Relaxed structures from a DFT study of an SnS-type monolayer of SnSe; at +4% biaxial strain

They can include metastable forms, forms that only their symmetry keeps from distorting, and reference structures, such as a clean host or a free molecule. Many lattices were held, and may come from another functional.

A free-standing sheet (2 Se and 2 Sn atoms), relaxed in r2SCAN+rVV10:
4
Lattice="4.6606 0 0 0 4.3428 0 0 0 17" pbc="T T F"
Se 0.211 0 7.202
Sn 2.542 2.171 7.159
Sn 0.211 0 9.841
Se 2.542 2.171 9.798

A free-standing sheet (2 Se and 2 Sn atoms), relaxed in r2SCAN+rVV10:
4
Lattice="4.6606 0 0 0 4.3428 0 0 0 17" pbc="T T F"
Sn 2.796 2.171 7.055
Se 4.617 0 7.266
Se 2.287 2.171 9.693
Sn 0.467 0 9.903

A free-standing sheet (2 Se and 2 Sn atoms), relaxed in r2SCAN+rVV10:
4
Lattice="4.6606 0 0 0 4.3428 0 0 0 17" pbc="T T F"
Sn 2.162 2.171 7.068
Se 0.29 0 7.259
Se 2.464 2.171 9.741
Sn 0.591 0 9.932

A free-standing sheet (2 Se and 2 Sn atoms), relaxed in r2SCAN+rVV10:
4
Lattice="4.6606 0 0 0 4.3428 0 0 0 17" pbc="T T F"
Sn 2.542 2.375 7.117
Se 0.211 4.14 7.252
Se 2.542 1.968 9.748
Sn 0.211 0.203 9.883

A free-standing sheet (2 Se and 2 Sn atoms), relaxed in r2SCAN+rVV10 while held at one point of the path of reversal:
4
Lattice="4.6606 0 0 0 4.3428 0 0 0 17" pbc="T T F"
Sn 2.162 2.17 7.048
Se 0.29 0.001 7.238
Se 2.464 2.173 9.721
Sn 0.591 4.342 9.91

A free-standing sheet (2 Se and 2 Sn atoms), relaxed in r2SCAN:
4
Lattice="4.7929 0 0 0 4.3243 0 0 0 17" pbc="T T F"
Se 0.217 0 7.199
Sn 2.614 2.162 7.172
Sn 0.217 0 9.828
Se 2.614 2.162 9.801

A free-standing sheet (2 Se and 2 Sn atoms), relaxed in r2SCAN:
4
Lattice="4.7929 0 0 0 4.3243 0 0 0 17" pbc="T T F"
Sn 2.906 2.162 7.05
Se 4.717 0 7.281
Se 2.322 2.163 9.678
Sn 0.511 0 9.908

A free-standing sheet (2 Se and 2 Sn atoms), relaxed in r2SCAN:
4
Lattice="4.7929 0 0 0 4.3243 0 0 0 17" pbc="T T F"
Sn 2.168 2.162 7.054
Se 0.321 0 7.269
Se 2.51 2.162 9.731
Sn 0.663 0 9.946

A free-standing sheet (2 Se and 2 Sn atoms), relaxed in r2SCAN:
4
Lattice="4.7929 0 0 0 4.3243 0 0 0 17" pbc="T T F"
Sn 2.614 2.386 7.131
Se 0.217 4.1 7.255
Se 2.614 1.938 9.745
Sn 0.217 0.224 9.869

A free-standing sheet (2 Se and 2 Sn atoms), relaxed in r2SCAN while held at one point of the path of reversal:
4
Lattice="4.7929 0 0 0 4.3243 0 0 0 17" pbc="T T F"
Sn 2.172 2.162 7.037
Se 0.324 0 7.243
Se 2.507 2.163 9.715
Sn 0.659 0 9.921

A free-standing sheet (2 Se and 2 Sn atoms), relaxed in PBEsol:
4
Lattice="4.4059 0 0 0 4.4067 0 0 0 17" pbc="T T F"
Sn 2.553 2.198 7.14
Se 0.049 0.004 7.159
Se 2.253 2.206 9.8
Sn 0.351 4.405 9.819

A free-standing sheet (2 Se and 2 Sn atoms), relaxed in PBEsol:
4
Lattice="4.4059 0 0 0 4.4067 0 0 0 17" pbc="T T F"
Se 0.209 0 7.156
Sn 2.366 2.203 7.183
Sn 0.237 0 9.817
Se 2.394 2.203 9.844

A free-standing sheet (2 Se and 2 Sn atoms), relaxed in PBEsol:
4
Lattice="4.4059 0 0 0 4.4067 0 0 0 17" pbc="T T F"
Sn 2.403 2.354 7.16
Se 0.2 4.256 7.179
Sn 0.2 0.151 9.84
Se 2.403 2.052 9.821

A free-standing sheet (2 Se and 2 Sn atoms), relaxed in PBEsol while held at one point of the path of reversal:
4
Lattice="4.4059 0 0 0 4.4067 0 0 0 17" pbc="T T F"
Sn 2.404 2.353 7.139
Se 0.2 4.255 7.159
Sn 0.198 0.153 9.82
Se 2.403 2.053 9.799

A free-standing sheet (2 Se and 2 Sn atoms), relaxed in LDA:
4
Lattice="4.3653 0 0 0 4.3661 0 0 0 17" pbc="T T F"
Sn 2.525 2.178 7.14
Se 0.053 0.004 7.172
Se 2.236 2.186 9.787
Sn 0.343 4.365 9.818

A free-standing sheet (2 Se and 2 Sn atoms), relaxed in LDA:
4
Lattice="4.3653 0 0 0 4.3661 0 0 0 17" pbc="T T F"
Se 0.199 0 7.17
Sn 2.377 2.183 7.182
Sn 0.202 0 9.818
Se 2.38 2.183 9.83

A free-standing sheet (2 Se and 2 Sn atoms), relaxed in LDA:
4
Lattice="4.3653 0 0 0 4.3661 0 0 0 17" pbc="T T F"
Sn 2.381 2.328 7.161
Se 0.198 4.221 7.192
Sn 0.198 0.145 9.839
Se 2.381 2.038 9.808

A free-standing sheet (2 Se and 2 Sn atoms), relaxed in LDA while held at one point of the path of reversal:
4
Lattice="4.3653 0 0 0 4.3661 0 0 0 17" pbc="T T F"
Sn 2.382 2.327 7.14
Se 0.198 4.22 7.172
Sn 0.197 0.146 9.819
Se 2.381 2.038 9.786
